Relaxed structures: Pd5Al3 with Pt on 6 of 20 Pd sites and Sn on 2 of 12 Al sites

The cell and atoms relaxed within their starting symmetry. The learned potential PET-MAD chose the sites of any additives.

The crystal (Al10Pd14Pt6Sn2), relaxed in r2SCAN:
{"group": "Cm", "cell": {"a": 10.856, "b": 8.198, "c": 11.94, "beta": 116.93}, "sites": [["Al", "2a", 0.007, 0.5, 0.3517], ["Al", "2a", 0.0093, 0, 0.3564], ["Al", "2a", 0.1525, 0.5, 0.1439], ["Al", "2a", 0.1573, 0, 0.1483], ["Al", "2a", 0.3456, 0, 0.8582], ["Al", "2a", 0.4851, 0, 0.641], ["Al", "4b", 0.2535, 0.2485, 0.499], ["Al", "4b", 0.2552, 0.2537, 0.0011], ["Pd", "2a", 0.1168, 0, 0.906], ["Pd", "2a", 0.2014, 0.5, 0.5968], ["Pd", "4b", 0.0008, 0.2541, 0.4895], ["Pd", "4b", 0.0125, 0.2516, 0.0106], ["Pd", "4b", 0.0869, 0.2504, 0.2715], ["Pd", "4b", 0.1696, 0.2506, 0.7637], ["Pd", "4b", 0.3155, 0.2518, 0.2286], ["Pd", "4b", 0.4058, 0.2391, 0.7361], ["Pt", "2a", 0.1007, 0.5, 0.8987], ["Pt", "2a", 0.209, 0, 0.5978], ["Pt", "2a", 0.2879, 0.5, 0.3904], ["Pt", "2a", 0.2932, 0, 0.3921], ["Pt", "2a", 0.3959, 0, 0.1051], ["Pt", "2a", 0.4043, 0.5, 0.1127], ["Sn", "2a", 0.3476, 0.5, 0.8577], ["Sn", "2a", 0.487, 0.5, 0.6432]]}
